Relaxed structures: MoO3 on PbI2

In the stack, the two sheets are strained by up to about 3% to share a cell.

The stack (I24Mo30O90Pb12), relaxed in r2SCAN+rVV10:
156
Lattice="15.4955 0 0 -7.7932 13.8628 0 0 0 27.2237" pbc="T T F"
I 2.604 0.002 6.993
I -1.274 2.304 6.989
I 6.472 2.309 6.992
I 2.594 4.617 6.991
I 10.339 4.617 6.991
I -1.289 6.928 6.99
I 6.458 6.93 6.993
I -5.173 9.241 6.991
I 2.576 9.239 6.992
I -1.306 11.551 6.992
I 6.441 11.552 6.992
I 2.56 13.859 6.992
Pb 0 0 8.896
Pb 7.746 -0.001 8.891
Pb 3.865 2.31 8.895
Pb 11.615 2.308 8.888
Pb -0.013 4.619 8.887
Pb 7.731 4.62 8.889
Pb -3.897 6.932 8.881
Pb 3.853 6.931 8.891
Pb -0.029 9.243 8.884
Pb 7.718 9.244 8.892
Pb -3.914 11.554 8.891
Pb 3.838 11.553 8.893
I -2.647 9.253 10.75
I 5.142 0.006 10.79
I 1.262 2.31 10.794
I 9.019 2.314 10.775
I 5.133 4.627 10.786
I 12.884 4.614 10.755
I 1.24 6.919 10.763
I 8.997 6.947 10.76
I 5.105 9.24 10.785
I 1.217 11.553 10.773
I 8.975 11.559 10.792
I 5.094 13.86 10.791
O 14.938 0.526 13.952
O 11.314 1.452 13.952
O 7.681 2.374 13.96
O 4.072 3.291 13.956
O 0.454 4.226 13.953
O 12.321 5.155 13.968
O 8.712 6.054 13.968
O 5.099 6.994 13.952
O 1.48 7.931 13.965
O -2.127 8.829 13.972
O 9.741 9.764 13.954
O 6.123 10.697 13.955
O 2.516 11.613 13.96
O -1.116 12.537 13.953
O -4.74 13.464 13.952
Mo 14.964 0.639 15.62
Mo 11.345 1.563 15.621
Mo 7.725 2.487 15.627
Mo 4.107 3.41 15.624
Mo 0.489 4.336 15.621
Mo 12.366 5.262 15.636
Mo 8.746 6.183 15.634
Mo 5.128 7.108 15.621
Mo 1.511 8.035 15.632
Mo -2.108 8.957 15.639
Mo 9.767 9.88 15.622
Mo 6.15 10.806 15.623
Mo 2.532 11.73 15.628
Mo -1.089 12.653 15.622
Mo -4.707 13.577 15.621
O 7.172 0.477 15.873
O 3.554 1.4 15.873
O -0.065 2.325 15.872
O 11.811 3.249 15.874
O 8.193 4.172 15.878
O 4.574 5.098 15.87
O 0.957 6.022 15.873
O -2.661 6.947 15.884
O 9.213 7.873 15.871
O 5.596 8.795 15.87
O 1.977 9.722 15.881
O -1.641 10.646 15.877
O -5.26 11.567 15.872
O 6.616 12.493 15.873
O 2.999 13.418 15.875
O 13.096 0.873 16.134
O 9.477 1.795 16.135
O 5.856 2.721 16.139
O 2.239 3.644 16.135
O -1.378 4.567 16.138
O 10.497 5.494 16.145
O 6.877 6.417 16.138
O 3.262 7.343 16.138
O -0.356 8.266 16.146
O -3.978 9.19 16.139
O 7.9 10.115 16.135
O 4.283 11.037 16.138
O 0.663 11.964 16.136
O -2.956 12.887 16.134
O -6.575 13.81 16.135
O 14.898 0.396 18.025
O 11.28 1.319 18.025
O 7.66 2.242 18.025
O 4.042 3.169 18.025
O 0.424 4.091 18.027
O 12.3 5.016 18.027
O 8.681 5.94 18.025
O 5.063 6.864 18.026
O 1.445 7.79 18.027
O -2.175 8.712 18.026
O 9.702 9.637 18.026
O 6.085 10.561 18.026
O 2.465 11.485 18.026
O -1.154 12.411 18.025
O -4.772 13.332 18.025
O 5.323 0.788 18.289
O 1.706 1.711 18.287
O 13.582 2.636 18.29
O 9.964 3.559 18.289
O 6.345 4.484 18.289
O 2.726 5.409 18.289
O -0.892 6.332 18.288
O 10.984 7.257 18.291
O 7.366 8.18 18.288
O 3.748 9.105 18.289
O 0.128 10.029 18.29
O -3.49 10.953 18.287
O 8.387 11.877 18.289
O 4.769 12.801 18.288
O 1.15 13.726 18.289
Mo 13.029 0.623 18.54
Mo 9.412 1.548 18.54
Mo 5.792 2.472 18.54
Mo 2.174 3.396 18.54
Mo -1.444 4.32 18.541
Mo 10.431 5.244 18.541
Mo 6.812 6.17 18.541
Mo 3.195 7.093 18.541
Mo -0.424 8.017 18.541
Mo -4.045 8.942 18.541
Mo 7.833 9.866 18.541
Mo 4.215 10.79 18.541
Mo 0.596 11.714 18.54
Mo -3.023 12.638 18.539
Mo -6.641 13.563 18.539
O 13.058 0.737 20.205
O 9.44 1.662 20.205
O 5.822 2.586 20.205
O 2.203 3.51 20.205
O -1.415 4.435 20.206
O 10.46 5.358 20.207
O 6.842 6.284 20.207
O 3.225 7.207 20.206
O -0.395 8.131 20.206
O -4.014 9.057 20.206
O 7.863 9.979 20.206
O 4.245 10.904 20.206
O 0.627 11.828 20.206
O -2.993 12.752 20.205
O -6.611 13.677 20.205
